Relaxed structures: Pna21 ZnGeN2(010) on R-3 SbI3(10-11)

4 cells of ZnGeN2(010) on 2 of SbI3(10-11), with [101] along [1-210]; the film is strained by +0.4% and −5.0% in the plane and +2.1% along its normal. The learned potential PET-MAD placed the film on the substrate, for up to three pairs of terminations. DFT then relaxed up to 6 Å on each side of the interface, with the rest of the substrate held and the rest of the film rigid, and the same atoms of each slab alone.

The interface (48 Ge, 36 I, 96 N, 12 Sb and 48 Zn atoms), relaxed in r2SCAN+rVV10:
240
Lattice="7.4315 0 0 0 14.4773 0 0 0 50.4" pbc="T T F"
I 2.483 4.489 6.564
I 6.199 11.727 6.564
I 4.871 1.205 7.635
I 1.156 8.444 7.635
Sb 3.454 6.519 8.156
Sb 7.169 13.757 8.156
I 6.118 5.066 8.728
I 2.403 12.304 8.728
I 1.197 1.866 9.763
I 4.913 9.104 9.763
Sb 3.475 0.235 10.161
Sb 7.19 7.474 10.161
I 2.492 5.694 10.649
I 6.208 12.932 10.649
I 4.919 2.458 11.756
I 1.203 9.697 11.756
I 6.228 6.297 12.764
I 2.512 13.535 12.764
I 1.276 3.093 13.802
I 4.992 10.332 13.802
Sb 3.716 1.423 14.3
Sb 0 8.662 14.3
I 2.479 6.952 14.874
I 6.195 14.19 14.874
I 4.952 3.711 15.792
I 1.237 10.95 15.792
Sb 0 2.001 16.367
Sb 3.716 9.24 16.367
I 2.44 0.331 16.865
I 6.156 7.569 16.865
I 1.203 4.366 17.903
I 4.919 11.604 17.903
I 6.255 0.864 18.861
I 2.616 8.318 19.052
I 4.832 4.705 19.835
I 1.256 12.169 19.986
Sb 0.194 3.184 20.388
Sb 3.718 10.579 20.526
I 2.534 1.56 20.61
I 6.244 9.124 21.157
I 1.324 5.514 21.863
Sb 3.9 3.923 22.415
I 2.421 9.147 22.87
I 6.29 2.186 22.959
I 5.186 12.793 23.026
Sb 0.255 11.433 23.234
I 5.066 6.239 23.329
I 1.875 13.896 23.485
N 0.279 11.688 25.383
N 3.931 0.833 25.5
N 0.262 4.435 25.478
Zn 6.381 5.841 25.638
N 3.966 8.099 25.589
N 3.291 4.085 25.734
Zn 2.684 9.502 25.716
Ge 1.914 12.496 25.748
Zn 6.288 13.084 25.683
N 6.972 0.44 25.816
Zn 2.664 2.218 25.807
N 7.03 7.735 25.771
N 3.29 11.36 25.793
Ge 5.532 1.492 25.853
Ge 1.818 5.102 25.899
Ge 5.551 8.716 25.96
N 5.635 2.761 27.169
Ge 4.362 4.108 27.247
N 1.934 6.385 27.197
N 5.656 10.04 27.213
Zn 0.074 10.742 27.236
N 1.868 13.602 27.197
Ge 0.602 0.479 27.295
Zn 0.043 3.516 27.251
Zn 3.781 7.106 27.294
Ge 0.649 7.728 27.269
Ge 4.334 11.346 27.287
Zn 3.747 14.354 27.27
N 1.466 2.087 27.405
N 5.23 5.707 27.368
N 1.498 9.345 27.383
N 5.205 12.951 27.388
N 3.358 3.902 28.811
N 7.074 7.525 28.83
N 7.058 0.287 28.861
Zn 5.63 1.717 28.936
Ge 2.5 2.282 28.939
Zn 1.926 5.328 28.945
Ge 6.224 5.899 28.924
Zn 5.644 8.953 28.949
Ge 2.505 9.521 28.937
N 3.353 11.145 28.852
Zn 1.92 12.562 28.939
Ge 6.216 13.138 28.939
N 3.77 0.93 29.021
N 0.064 4.551 29.022
N 3.78 8.179 29.035
N 0.059 11.79 29.007
N 1.474 2.311 30.469
N 5.191 5.926 30.458
N 1.47 9.545 30.465
N 5.185 13.161 30.467
Zn 0.665 0.47 30.582
Ge 0.083 3.537 30.556
Zn 4.378 4.091 30.567
Ge 3.802 7.154 30.559
Zn 0.66 7.707 30.572
Ge 0.084 10.774 30.551
Zn 4.378 11.324 30.581
Ge 3.8 14.391 30.558
N 5.869 2.722 30.664
N 2.153 6.341 30.664
N 5.869 9.961 30.664
N 2.153 13.58 30.664
N 4.011 0.914 32.101
N 0.296 4.533 32.101
N 4.011 8.152 32.101
N 0.296 11.772 32.101
Ge 5.658 1.727 32.209
Zn 2.519 2.283 32.197
Ge 1.942 5.346 32.209
Zn 6.235 5.902 32.197
Ge 5.658 8.965 32.209
Zn 2.519 9.522 32.197
Ge 1.942 12.585 32.209
Zn 6.235 13.141 32.197
N 7.046 0.495 32.301
N 3.33 4.114 32.301
N 7.046 7.734 32.301
N 3.33 11.353 32.301
N 5.638 2.752 33.739
N 1.922 6.371 33.739
N 5.638 9.99 33.739
N 1.922 13.61 33.739
Ge 0.64 0.47 33.836
Zn 0.067 3.526 33.848
Ge 4.356 4.089 33.836
Zn 3.783 7.145 33.848
Ge 0.64 7.709 33.836
Zn 0.067 10.765 33.848
Ge 4.356 11.328 33.836
Zn 3.783 14.384 33.848
N 1.49 2.091 33.943
N 5.205 5.71 33.943
N 1.49 9.329 33.943
N 5.205 12.949 33.943
N 7.061 0.283 35.379
N 3.346 3.902 35.379
N 7.061 7.521 35.379
N 3.346 11.141 35.379
Zn 5.639 1.719 35.473
Ge 2.499 2.28 35.487
Zn 1.924 5.338 35.473
Ge 6.215 5.899 35.487
Zn 5.639 8.957 35.473
Ge 2.499 9.519 35.487
Zn 1.924 12.577 35.473
Ge 6.215 13.138 35.487
N 3.779 0.94 35.581
N 0.064 4.56 35.581
N 3.779 8.179 35.581
N 0.064 11.798 35.581
N 1.471 2.306 37.021
N 5.186 5.925 37.021
N 1.471 9.544 37.021
N 5.186 13.164 37.021
Zn 0.662 0.473 37.122
Ge 0.083 3.538 37.113
Zn 4.378 4.092 37.122
Ge 3.799 7.157 37.113
Zn 0.662 7.712 37.122
Ge 0.083 10.777 37.113
Zn 4.378 11.331 37.122
Ge 3.799 14.396 37.113
N 5.869 2.722 37.221
N 2.153 6.341 37.221
N 5.869 9.961 37.221
N 2.153 13.58 37.221
N 4.011 0.914 38.657
N 0.296 4.533 38.657
N 4.011 8.152 38.657
N 0.296 11.772 38.657
Ge 5.658 1.727 38.765
Zn 2.519 2.283 38.754
Ge 1.942 5.346 38.765
Zn 6.235 5.902 38.754
Ge 5.658 8.965 38.765
Zn 2.519 9.522 38.754
Ge 1.942 12.585 38.765
Zn 6.235 13.141 38.754
N 7.046 0.495 38.857
N 3.33 4.114 38.857
N 7.046 7.734 38.857
N 3.33 11.353 38.857
N 5.638 2.742 40.302
N 1.923 6.361 40.302
N 5.638 9.98 40.302
N 1.923 13.6 40.302
Ge 0.647 0.468 40.381
Zn 0.066 3.524 40.371
Ge 4.362 4.087 40.381
Zn 3.782 7.144 40.371
Ge 0.647 7.707 40.381
Zn 0.066 10.763 40.371
Ge 4.362 11.326 40.381
Zn 3.782 14.382 40.371
N 1.495 2.093 40.492
N 5.211 5.713 40.492
N 1.495 9.332 40.492
N 5.211 12.951 40.492
N 7.074 0.282 41.935
N 3.359 3.901 41.935
N 7.074 7.52 41.935
N 3.359 11.14 41.935
N 3.782 0.961 42.142
Zn 5.628 1.691 42.075
Ge 2.493 2.299 42.051
N 0.066 4.58 42.142
Zn 1.912 5.31 42.075
Ge 6.209 5.918 42.051
N 3.782 8.199 42.142
Zn 5.628 8.93 42.075
Ge 2.493 9.538 42.051
N 0.066 11.819 42.142
Zn 1.912 12.549 42.075
Ge 6.209 13.157 42.051
Ge 7.396 3.275 43.413
Ge 3.68 6.894 43.413
Ge 7.396 10.513 43.413
Ge 3.68 14.133 43.413
Zn 0.866 0.417 43.546
Zn 4.582 4.036 43.546
Zn 0.866 7.655 43.546
Zn 4.582 11.275 43.546
N 1.444 2.291 43.561
N 5.16 5.91 43.561
N 1.444 9.53 43.561
N 5.16 13.149 43.561
N 5.826 2.641 43.869
N 2.111 6.26 43.869
N 5.826 9.879 43.869
N 2.111 13.499 43.869

The strained slab of Pna21 ZnGeN2(010) alone (48 Ge, 96 N and 48 Zn atoms), relaxed in r2SCAN+rVV10:
192
Lattice="7.4315 0 0 0 14.4773 0 0 0 32" pbc="T T F"
N 3.968 0.817 6.792
N 0.253 4.436 6.792
N 3.968 8.056 6.792
N 0.253 11.675 6.792
N 7.015 0.473 7.105
Zn 2.717 2.217 7.107
N 3.3 4.092 7.105
Zn 6.433 5.836 7.107
N 7.015 7.712 7.105
Zn 2.717 9.456 7.107
N 3.3 11.331 7.105
Zn 6.433 13.075 7.107
Ge 5.54 1.467 7.23
Ge 1.825 5.086 7.23
Ge 5.54 8.705 7.23
Ge 1.825 12.324 7.23
N 5.642 2.764 8.525
N 1.926 6.383 8.525
N 5.642 10.002 8.525
N 1.926 13.622 8.524
Ge 0.64 0.486 8.608
Zn 0.057 3.5 8.582
Ge 4.356 4.105 8.608
Zn 3.772 7.119 8.582
Ge 0.64 7.724 8.608
Zn 0.056 10.738 8.582
Ge 4.356 11.344 8.608
Zn 3.772 14.358 8.582
N 1.498 2.094 8.728
N 5.214 5.713 8.728
N 1.498 9.332 8.728
N 5.214 12.952 8.728
N 7.076 0.285 10.174
N 3.36 3.904 10.174
N 7.076 7.524 10.174
N 3.36 11.143 10.174
Zn 5.644 1.711 10.28
Ge 2.51 2.28 10.277
Zn 1.928 5.33 10.28
Ge 6.226 5.899 10.277
Zn 5.644 8.95 10.28
Ge 2.51 9.519 10.277
Zn 1.928 12.569 10.28
Ge 6.226 13.138 10.277
N 3.782 0.931 10.358
N 0.066 4.551 10.358
N 3.782 8.17 10.358
N 0.066 11.789 10.358
N 1.478 2.306 11.807
N 5.194 5.925 11.807
N 1.478 9.545 11.807
N 5.194 13.164 11.807
Zn 0.668 0.469 11.912
Ge 0.09 3.535 11.893
Zn 4.384 4.088 11.912
Ge 3.806 7.154 11.893
Zn 0.668 7.707 11.912
Ge 0.09 10.774 11.893
Zn 4.384 11.327 11.912
Ge 3.806 14.393 11.893
N 5.874 2.722 12.002
N 2.158 6.341 12.002
N 5.874 9.961 12.002
N 2.158 13.58 12.002
N 4.017 0.914 13.439
N 0.301 4.533 13.439
N 4.017 8.152 13.439
N 0.301 11.772 13.439
Ge 5.664 1.726 13.547
Zn 2.525 2.283 13.536
Ge 1.948 5.346 13.547
Zn 6.241 5.902 13.536
Ge 5.664 8.965 13.547
Zn 2.525 9.521 13.536
Ge 1.948 12.584 13.547
Zn 6.241 13.141 13.536
N 7.052 0.495 13.639
N 3.336 4.114 13.639
N 7.052 7.734 13.639
N 3.336 11.353 13.639
N 5.643 2.752 15.077
N 1.928 6.371 15.077
N 5.643 9.99 15.077
N 1.928 13.61 15.077
Ge 0.646 0.47 15.175
Zn 0.073 3.526 15.187
Ge 4.362 4.089 15.175
Zn 3.789 7.145 15.187
Ge 0.646 7.709 15.175
Zn 0.073 10.765 15.187
Ge 4.362 11.328 15.175
Zn 3.789 14.384 15.187
N 1.495 2.091 15.282
N 5.211 5.71 15.282
N 1.495 9.329 15.282
N 5.211 12.948 15.282
N 7.067 0.282 16.718
N 3.352 3.902 16.718
N 7.067 7.521 16.718
N 3.352 11.14 16.718
Zn 5.645 1.718 16.811
Ge 2.505 2.28 16.825
Zn 1.929 5.338 16.811
Ge 6.22 5.899 16.825
Zn 5.645 8.957 16.811
Ge 2.505 9.519 16.825
Zn 1.929 12.576 16.811
Ge 6.22 13.138 16.825
N 3.785 0.94 16.919
N 0.069 4.559 16.919
N 3.785 8.179 16.919
N 0.069 11.798 16.919
N 1.476 2.305 18.359
N 5.192 5.925 18.359
N 1.476 9.544 18.359
N 5.192 13.164 18.359
Zn 0.667 0.473 18.461
Ge 0.088 3.538 18.452
Zn 4.383 4.092 18.461
Ge 3.804 7.157 18.452
Zn 0.667 7.712 18.461
Ge 0.088 10.777 18.452
Zn 4.383 11.331 18.461
Ge 3.804 14.396 18.452
N 5.874 2.722 18.559
N 2.158 6.341 18.559
N 5.874 9.961 18.559
N 2.158 13.58 18.559
N 4.017 0.914 19.996
N 0.301 4.533 19.996
N 4.017 8.152 19.996
N 0.301 11.772 19.996
Ge 5.664 1.726 20.104
Zn 2.525 2.283 20.092
Ge 1.948 5.346 20.104
Zn 6.241 5.902 20.092
Ge 5.664 8.965 20.104
Zn 2.525 9.521 20.092
Ge 1.948 12.584 20.104
Zn 6.241 13.141 20.092
N 7.052 0.495 20.196
N 3.336 4.114 20.196
N 7.052 7.734 20.196
N 3.336 11.353 20.196
N 5.644 2.741 21.641
N 1.928 6.361 21.641
N 5.644 9.98 21.641
N 1.928 13.6 21.641
Ge 0.652 0.468 21.72
Zn 0.072 3.524 21.71
Ge 4.368 4.087 21.72
Zn 3.788 7.143 21.71
Ge 0.652 7.707 21.72
Zn 0.072 10.763 21.71
Ge 4.368 11.326 21.72
Zn 3.788 14.382 21.71
N 1.501 2.093 21.83
N 5.217 5.713 21.83
N 1.501 9.332 21.83
N 5.217 12.951 21.83
N 7.08 0.281 23.274
N 3.364 3.901 23.274
N 7.08 7.52 23.274
N 3.364 11.139 23.274
Zn 5.634 1.691 23.414
Ge 2.499 2.299 23.39
Zn 1.918 5.31 23.414
Ge 6.214 5.918 23.39
Zn 5.634 8.93 23.414
Ge 2.499 9.537 23.39
Zn 1.918 12.549 23.414
Ge 6.214 13.157 23.39
N 3.787 0.961 23.481
N 0.072 4.58 23.481
N 3.787 8.199 23.481
N 0.071 11.818 23.481
Ge 7.401 3.275 24.752
Ge 3.686 6.894 24.752
Ge 7.401 10.513 24.752
Ge 3.686 14.133 24.752
Zn 0.872 0.417 24.885
N 1.45 2.291 24.899
Zn 4.588 4.036 24.885
N 5.165 5.91 24.899
Zn 0.872 7.655 24.885
N 1.45 9.529 24.899
Zn 4.588 11.275 24.885
N 5.165 13.149 24.899
N 5.832 2.641 25.208
N 2.116 6.26 25.208
N 5.832 9.879 25.208
N 2.116 13.499 25.208

The interface (48 Ge, 36 I, 96 N, 12 Sb and 48 Zn atoms), relaxed in r2SCAN+rVV10:
240
Lattice="7.4315 0 0 0 14.4773 0 0 0 50.4" pbc="T T F"
I 2.483 4.489 6.563
I 6.199 11.727 6.563
I 4.871 1.205 7.633
I 1.156 8.444 7.633
Sb 3.454 6.519 8.155
Sb 7.169 13.757 8.155
I 6.118 5.066 8.726
I 2.403 12.304 8.726
I 1.197 1.866 9.762
I 4.913 9.104 9.762
Sb 3.475 0.235 10.16
Sb 7.19 7.474 10.16
I 2.492 5.694 10.648
I 6.208 12.932 10.648
I 4.919 2.458 11.755
I 1.203 9.697 11.755
I 6.228 6.297 12.763
I 2.512 13.535 12.763
I 1.276 3.093 13.801
I 4.992 10.332 13.801
Sb 3.716 1.423 14.299
Sb 0 8.662 14.299
I 2.479 6.952 14.873
I 6.195 14.19 14.873
I 4.952 3.711 15.791
I 1.237 10.95 15.791
Sb 0 2.001 16.366
Sb 3.716 9.24 16.366
I 2.44 0.331 16.864
I 6.156 7.569 16.864
I 1.203 4.366 17.902
I 4.919 11.604 17.902
I 6.198 0.956 18.857
I 2.625 8.198 18.962
I 4.955 4.824 19.711
I 1.246 12.125 19.899
Sb 7.398 3.345 20.321
Sb 3.932 10.486 20.455
I 2.409 1.677 20.777
I 6.345 8.962 20.887
I 5.229 12.925 21.857
I 1.086 5.525 22.26
Sb 0.296 11.357 22.459
I 2.404 9.252 22.819
Sb 3.505 3.948 23.147
I 4.927 6.324 23.14
I 6.056 2.216 23.414
I 1.964 13.531 23.429
N 3.38 3.73 25.275
N 7.143 7.557 25.54
N 7.027 0.206 25.618
N 3.411 11.146 25.573
Ge 4.588 2.369 25.669
Zn 5.32 6.851 25.714
N 0.101 11.65 25.747
N 3.783 0.765 25.751
Zn 1.559 3.191 25.835
N 0.125 4.461 25.764
N 3.828 8.097 25.825
Zn 1.615 10.442 25.805
Ge 0.75 13.365 25.781
Zn 5.266 13.989 25.825
Ge 0.704 6.168 25.859
Ge 4.415 9.779 25.957
N 5.633 2.664 27.153
Zn 3.426 4.842 27.174
N 1.999 6.237 27.169
N 5.708 9.879 27.244
N 1.944 13.5 27.207
Ge 2.802 0.631 27.297
Zn 7.1 1.223 27.265
Ge 6.512 4.268 27.272
Ge 2.809 7.883 27.323
Zn 7.136 8.49 27.268
Ge 6.541 11.503 27.303
Zn 3.392 12.12 27.285
N 1.547 2.004 27.404
N 5.246 5.62 27.364
N 1.553 9.235 27.44
N 5.255 12.825 27.458
N 3.837 0.622 28.844
N 0.099 4.231 28.831
Ge 1.513 3.028 28.939
Ge 5.233 6.635 28.923
N 3.836 7.849 28.868
N 0.133 11.486 28.854
Zn 4.635 2.456 28.953
N 3.162 3.853 28.999
Zn 0.93 6.063 28.963
N 6.885 7.441 29.035
Zn 4.637 9.697 28.987
Ge 1.525 10.267 28.961
Zn 0.925 13.329 28.96
Ge 5.24 13.882 28.957
N 6.88 0.235 29.052
N 3.17 11.076 29.058
N 1.312 2.029 30.48
N 5.025 5.636 30.471
N 1.303 9.255 30.492
N 5.026 12.884 30.497
Zn 2.798 0.654 30.573
Ge 7.095 1.214 30.591
Zn 6.51 4.275 30.574
Ge 3.379 4.827 30.572
Zn 2.796 7.895 30.583
Ge 7.089 8.441 30.58
Zn 6.515 11.515 30.572
Ge 3.38 12.072 30.591
N 5.702 2.437 30.676
N 1.986 6.056 30.676
N 5.702 9.675 30.676
N 1.986 13.294 30.676
N 7.111 0.18 32.114
N 3.395 3.799 32.114
N 7.111 7.418 32.114
N 3.395 11.038 32.114
Ge 4.676 2.462 32.212
Zn 1.534 3.025 32.224
Ge 0.961 6.081 32.212
Zn 5.249 6.644 32.224
Ge 4.676 9.7 32.212
Zn 1.534 10.264 32.224
Ge 0.961 13.32 32.212
Zn 5.249 13.883 32.224
N 3.827 0.841 32.319
N 0.111 4.46 32.319
N 3.827 8.08 32.319
N 0.111 11.699 32.319
Zn 7.109 1.213 33.849
N 5.687 2.649 33.755
Zn 3.393 4.832 33.849
N 1.971 6.268 33.755
Zn 7.109 8.452 33.849
N 5.687 9.888 33.755
Zn 3.393 12.071 33.849
N 1.971 13.507 33.755
Ge 2.818 0.652 33.862
Ge 6.534 4.271 33.862
Ge 2.818 7.89 33.862
Ge 6.534 11.51 33.862
N 1.537 1.992 33.956
N 5.253 5.611 33.956
N 1.537 9.23 33.956
N 5.253 12.849 33.956
N 3.846 0.626 35.396
N 0.13 4.245 35.396
N 3.846 7.865 35.396
N 0.13 11.484 35.396
Zn 4.655 2.459 35.498
Ge 1.518 3.013 35.489
Zn 0.939 6.078 35.498
Ge 5.234 6.632 35.489
Zn 4.655 9.697 35.498
Ge 1.518 10.252 35.489
Zn 0.939 13.317 35.498
Ge 5.234 13.871 35.489
N 6.88 0.21 35.596
N 3.164 3.829 35.596
N 6.88 7.448 35.596
N 3.164 11.068 35.596
N 1.305 2.018 37.033
N 5.021 5.637 37.033
N 1.305 9.257 37.033
N 5.021 12.876 37.033
Zn 2.797 0.649 37.13
Ge 7.09 1.205 37.141
Zn 6.513 4.268 37.13
Ge 3.374 4.824 37.141
Zn 2.797 7.887 37.13
Ge 7.09 8.444 37.141
Zn 6.513 11.507 37.13
Ge 3.374 12.063 37.141
N 5.702 2.437 37.233
N 1.986 6.056 37.233
N 5.702 9.675 37.233
N 1.986 13.294 37.233
N 7.111 0.18 38.671
N 3.395 3.799 38.671
N 7.111 7.418 38.671
N 3.395 11.038 38.671
Ge 4.676 2.462 38.768
Zn 1.534 3.025 38.78
Ge 0.961 6.081 38.768
Zn 5.249 6.644 38.78
Ge 4.676 9.7 38.768
Zn 1.534 10.264 38.78
Ge 0.961 13.32 38.768
Zn 5.249 13.883 38.78
N 3.827 0.841 38.875
N 0.111 4.46 38.875
N 3.827 8.08 38.875
N 0.111 11.699 38.875
N 5.675 2.65 40.32
N 1.959 6.27 40.32
N 5.675 9.889 40.32
N 1.959 13.508 40.32
Ge 2.812 0.655 40.406
Zn 7.114 1.231 40.368
Ge 6.527 4.274 40.406
Zn 3.398 4.85 40.368
Ge 2.812 7.894 40.406
Zn 7.114 8.47 40.368
Ge 6.527 11.513 40.406
Zn 3.398 12.089 40.368
N 1.542 2.006 40.512
N 5.258 5.625 40.512
N 1.542 9.245 40.512
N 5.258 12.864 40.512
N 3.837 0.633 41.947
N 0.121 4.253 41.947
N 3.837 7.872 41.947
N 0.121 11.491 41.947
Ge 1.523 3.037 42.049
Ge 5.239 6.657 42.049
Ge 1.523 10.276 42.049
Ge 5.239 13.895 42.049
Zn 4.638 2.449 42.119
Zn 0.922 6.068 42.119
Zn 4.638 9.687 42.119
Zn 0.922 13.307 42.119
N 6.895 0.203 42.16
N 3.179 3.823 42.16
N 6.895 7.442 42.16
N 3.179 11.061 42.16
Zn 2.565 0.605 43.531
Ge 7.043 1.48 43.455
Zn 6.281 4.224 43.531
Ge 3.327 5.099 43.455
Zn 2.565 7.844 43.531
Ge 7.043 8.718 43.455
Zn 6.281 11.463 43.531
Ge 3.327 12.338 43.455
N 1.311 2.053 43.598
N 5.027 5.672 43.598
N 1.311 9.292 43.598
N 5.027 12.911 43.598
N 5.651 2.44 43.859
N 1.935 6.06 43.859
N 5.651 9.679 43.859
N 1.935 13.298 43.859

The strained slab of Pna21 ZnGeN2(010) alone (48 Ge, 96 N and 48 Zn atoms), relaxed in r2SCAN+rVV10:
192
Lattice="7.4315 0 0 0 14.4773 0 0 0 32" pbc="T T F"
N 7.102 0.254 6.825
N 3.386 3.873 6.824
N 7.102 7.492 6.824
N 3.386 11.111 6.825
N 3.811 0.815 7.082
Zn 1.594 3.23 7.123
N 0.095 4.434 7.082
Zn 5.31 6.849 7.123
N 3.811 8.054 7.082
Zn 1.594 10.468 7.123
N 0.095 11.673 7.082
Zn 5.31 14.088 7.123
Ge 4.403 2.51 7.205
Ge 0.687 6.13 7.205
Ge 4.403 9.749 7.205
Ge 0.687 13.368 7.205
N 5.683 2.633 8.518
N 1.968 6.252 8.518
N 5.683 9.871 8.518
N 1.968 13.491 8.518
Ge 2.803 0.637 8.62
Zn 7.129 1.241 8.552
Ge 6.518 4.257 8.62
Zn 3.413 4.86 8.552
Ge 2.803 7.876 8.62
Zn 7.129 8.479 8.552
Ge 6.518 11.495 8.621
Zn 3.413 12.099 8.552
N 1.544 1.994 8.735
N 5.26 5.613 8.735
N 1.544 9.233 8.735
N 5.26 12.852 8.735
N 3.835 0.616 10.168
N 0.12 4.235 10.168
N 3.835 7.854 10.168
N 0.12 11.473 10.168
Zn 4.639 2.454 10.298
Ge 1.524 3.022 10.265
Zn 0.923 6.074 10.298
Ge 5.239 6.641 10.265
Zn 4.639 9.693 10.298
Ge 1.524 10.261 10.265
Zn 0.923 13.312 10.298
Ge 5.24 13.88 10.265
N 6.886 0.223 10.355
N 3.17 3.842 10.355
N 6.886 7.461 10.355
N 3.17 11.081 10.355
N 1.313 2.022 11.807
N 5.029 5.641 11.807
N 1.313 9.26 11.807
N 5.029 12.879 11.807
Zn 2.801 0.655 11.898
Ge 7.099 1.207 11.903
Zn 6.517 4.274 11.898
Ge 3.383 4.826 11.903
Zn 2.801 7.893 11.898
Ge 7.099 8.446 11.903
Zn 6.517 11.512 11.898
Ge 3.383 12.065 11.903
N 5.707 2.435 11.998
N 1.992 6.054 11.998
N 5.707 9.673 11.998
N 1.992 13.293 11.998
N 7.116 0.178 13.436
N 3.4 3.797 13.436
N 7.116 7.417 13.436
N 3.4 11.036 13.436
Ge 4.682 2.46 13.533
Zn 1.539 3.023 13.545
Ge 0.966 6.079 13.533
Zn 5.255 6.643 13.545
Ge 4.682 9.699 13.533
Zn 1.539 10.262 13.545
Ge 0.966 13.318 13.533
Zn 5.255 13.881 13.545
N 3.832 0.839 13.64
N 0.117 4.459 13.64
N 3.832 8.078 13.64
N 0.117 11.697 13.64
N 5.692 2.647 15.076
N 1.976 6.267 15.076
N 5.692 9.886 15.076
N 1.976 13.505 15.076
Ge 2.823 0.65 15.184
Zn 7.114 1.211 15.17
Ge 6.539 4.269 15.184
Zn 3.398 4.831 15.17
Ge 2.823 7.889 15.184
Zn 7.114 8.45 15.17
Ge 6.539 11.508 15.184
Zn 3.398 12.069 15.17
N 1.543 1.99 15.278
N 5.258 5.609 15.278
N 1.543 9.228 15.278
N 5.258 12.848 15.278
N 3.851 0.624 16.718
N 0.136 4.244 16.718
N 3.851 7.863 16.718
N 0.136 11.482 16.718
Zn 4.66 2.457 16.82
Ge 1.524 3.011 16.81
Zn 0.944 6.076 16.82
Ge 5.239 6.631 16.81
Zn 4.66 9.696 16.82
Ge 1.524 10.25 16.81
Zn 0.944 13.315 16.82
Ge 5.239 13.869 16.81
N 6.885 0.208 16.918
N 3.169 3.827 16.918
N 6.885 7.446 16.918
N 3.169 11.066 16.918
N 1.311 2.016 18.355
N 5.026 5.636 18.355
N 1.311 9.255 18.355
N 5.026 12.874 18.355
Zn 2.803 0.647 18.451
Ge 7.095 1.203 18.462
Zn 6.518 4.266 18.451
Ge 3.38 4.823 18.462
Zn 2.803 7.886 18.451
Ge 7.095 8.442 18.462
Zn 6.518 11.505 18.451
Ge 3.38 12.061 18.462
N 5.707 2.435 18.554
N 1.992 6.054 18.554
N 5.707 9.673 18.554
N 1.992 13.293 18.554
N 7.116 0.178 19.992
N 3.4 3.797 19.992
N 7.116 7.417 19.992
N 3.4 11.036 19.992
Ge 4.682 2.46 20.09
Zn 1.539 3.023 20.102
Ge 0.966 6.079 20.09
Zn 5.255 6.643 20.102
Ge 4.682 9.699 20.09
Zn 1.539 10.262 20.102
Ge 0.966 13.318 20.09
Zn 5.255 13.881 20.102
N 3.832 0.839 20.197
N 0.117 4.459 20.197
N 3.832 8.078 20.197
N 0.117 11.697 20.197
N 5.68 2.649 21.641
N 1.964 6.268 21.641
N 5.68 9.887 21.641
N 1.964 13.507 21.641
Ge 2.817 0.653 21.727
Zn 7.119 1.229 21.689
Ge 6.533 4.272 21.727
Zn 3.403 4.849 21.689
Ge 2.817 7.892 21.727
Zn 7.119 8.468 21.689
Ge 6.533 11.511 21.727
Zn 3.403 12.087 21.689
N 1.547 2.004 21.834
N 5.263 5.624 21.834
N 1.547 9.243 21.834
N 5.263 12.862 21.834
N 3.842 0.632 23.269
N 0.126 4.251 23.269
N 3.842 7.87 23.269
N 0.126 11.489 23.269
Zn 4.643 2.447 23.441
Ge 1.528 3.036 23.37
Zn 0.927 6.066 23.441
Ge 5.244 6.655 23.37
Zn 4.643 9.686 23.441
Ge 1.528 10.274 23.37
Zn 0.927 13.305 23.441
Ge 5.244 13.894 23.37
N 6.9 0.202 23.481
N 3.184 3.821 23.481
N 6.9 7.44 23.481
N 3.184 11.06 23.481
Ge 7.048 1.478 24.776
Ge 3.333 5.097 24.776
Ge 7.048 8.716 24.776
Ge 3.333 12.336 24.776
Zn 2.57 0.604 24.853
N 1.316 2.051 24.92
Zn 6.286 4.223 24.853
N 5.032 5.67 24.92
Zn 2.57 7.842 24.853
N 1.316 9.29 24.92
Zn 6.286 11.461 24.853
N 5.032 12.909 24.92
N 5.656 2.439 25.18
N 1.94 6.058 25.18
N 5.656 9.677 25.18
N 1.94 13.297 25.18
